Relaxed structures from a DFT study of the asymmetric 43.1° grain boundary (3 -15 5)/(13 -9 3) (Σ37) in fcc Ir

They can include metastable forms and reference structures, such as a clean host or a free molecule. Learned potentials proposed many of the starting structures, and made any amorphous part.

A form of the boundary (Ir134), relaxed in r2SCAN:
134
Lattice="6.0794 0 0.0031 -0.6079 9.7839 -0.0096 -1.2506 3.0661 32.8375" pbc="T T T"
Ir 0 0 0
Ir 3.644 7.782 0.243
Ir 1.823 5.781 0.479
Ir 0.002 3.777 0.716
Ir 4.254 1.776 0.957
Ir 1.826 9.561 1.196
Ir -0.003 7.552 1.434
Ir 4.258 5.554 1.667
Ir 2.43 3.547 1.904
Ir 0.599 1.548 2.157
Ir 4.254 9.32 2.393
Ir 2.427 7.323 2.629
Ir 0.602 5.325 2.876
Ir 4.869 3.337 3.104
Ir 3.036 1.312 3.348
Ir 0.613 9.109 3.582
Ir 4.864 7.108 3.831
Ir 3.035 5.11 4.047
Ir 1.225 3.101 4.293
Ir 5.466 1.09 4.526
Ir 3.031 8.874 4.783
Ir 1.214 6.872 5.025
Ir 5.462 4.867 5.256
Ir 3.657 2.87 5.462
Ir 1.834 0.847 5.751
Ir -0.584 8.635 5.994
Ir 3.631 6.648 6.209
Ir 1.846 4.656 6.427
Ir -0.001 2.595 6.676
Ir 4.294 0.648 6.953
Ir 1.789 8.415 7.19
Ir -0.027 6.438 7.468
Ir 4.211 4.463 7.659
Ir 2.443 2.441 7.773
Ir 4.195 8.228 8.207
Ir 0.036 10.226 8.211
Ir 0.554 4.169 8.629
Ir 2.395 6.193 8.736
Ir 4.806 2.271 8.999
Ir 2.105 9.019 9.714
Ir 4.904 5.646 9.879
Ir 2.088 1.838 10.211
Ir 4.552 8.126 10.608
Ir 1.592 4.532 10.787
Ir 3.905 10.654 11.008
Ir 0.897 7.104 11.099
Ir 3.956 3.534 11.327
Ir 0.273 9.713 11.632
Ir 3.346 6.113 11.922
Ir 0.312 2.516 12.102
Ir 2.705 8.705 12.382
Ir -0.298 5.123 12.535
Ir 2.731 1.534 12.841
Ir -0.892 7.726 13.123
Ir 2.135 4.14 13.335
Ir 4.551 10.335 13.583
Ir 1.502 6.747 13.803
Ir 4.565 3.158 14.002
Ir 0.911 9.357 14.273
Ir 3.956 5.757 14.496
Ir 0.914 2.171 14.734
Ir 3.348 8.366 15.005
Ir 0.307 4.779 15.21
Ir 2.74 10.978 15.49
Ir -0.309 7.39 15.747
Ir 2.735 3.795 15.968
Ir -0.923 9.991 16.208
Ir 2.119 6.409 16.421
Ir 5.161 2.827 16.633
Ir 1.503 9.024 16.873
Ir 4.546 5.429 17.094
Ir 1.497 1.841 17.351
Ir 3.931 8.04 17.631
Ir 0.89 4.453 17.836
Ir 3.324 10.648 18.107
Ir 0.282 7.062 18.345
Ir 3.327 3.462 18.568
Ir -0.327 9.661 18.839
Ir 2.736 6.072 19.038
Ir -0.313 2.484 19.258
Ir 2.103 8.679 19.506
Ir -0.949 5.092 19.715
Ir 1.507 11.284 20
Ir 4.536 7.696 20.306
Ir 1.533 4.114 20.459
Ir 3.926 10.303 20.739
Ir 0.891 6.706 20.919
Ir 3.965 3.106 21.209
Ir 0.282 9.285 21.514
Ir 3.34 5.715 21.742
Ir 0.333 2.165 21.833
Ir 2.646 8.287 22.054
Ir -0.314 4.693 22.233
Ir 2.15 10.981 22.63
Ir -0.666 7.173 22.962
Ir 2.133 3.8 23.127
Ir -0.568 10.548 23.842
Ir 1.843 6.626 24.105
Ir 3.684 8.65 24.212
Ir 4.202 2.593 24.63
Ir 0.043 4.591 24.634
Ir 1.795 10.378 25.068
Ir 0.027 8.355 25.182
Ir 4.265 6.38 25.373
Ir 2.449 4.403 25.651
Ir -0.057 12.17 25.888
Ir 4.238 10.223 26.165
Ir 2.392 8.163 26.414
Ir 0.607 6.171 26.632
Ir 4.822 4.184 26.847
Ir 2.403 11.972 27.091
Ir 0.58 9.949 27.379
Ir -1.224 7.951 27.586
Ir 3.024 5.947 27.816
Ir 1.207 3.944 28.058
Ir -1.228 11.728 28.315
Ir 3.013 9.718 28.548
Ir 1.202 7.709 28.794
Ir -0.627 5.711 29.01
Ir 3.624 3.71 29.259
Ir 1.202 11.506 29.493
Ir -0.631 9.482 29.737
Ir 3.635 7.494 29.965
Ir 1.81 5.496 30.213
Ir -0.016 3.498 30.448
Ir 3.639 11.271 30.684
Ir 1.808 9.272 30.937
Ir -0.021 7.265 31.174
Ir 4.241 5.267 31.407
Ir 2.412 3.258 31.645
Ir -0.017 11.043 31.884
Ir 4.236 9.041 32.125
Ir 2.415 7.038 32.362
Ir 0.594 5.037 32.598
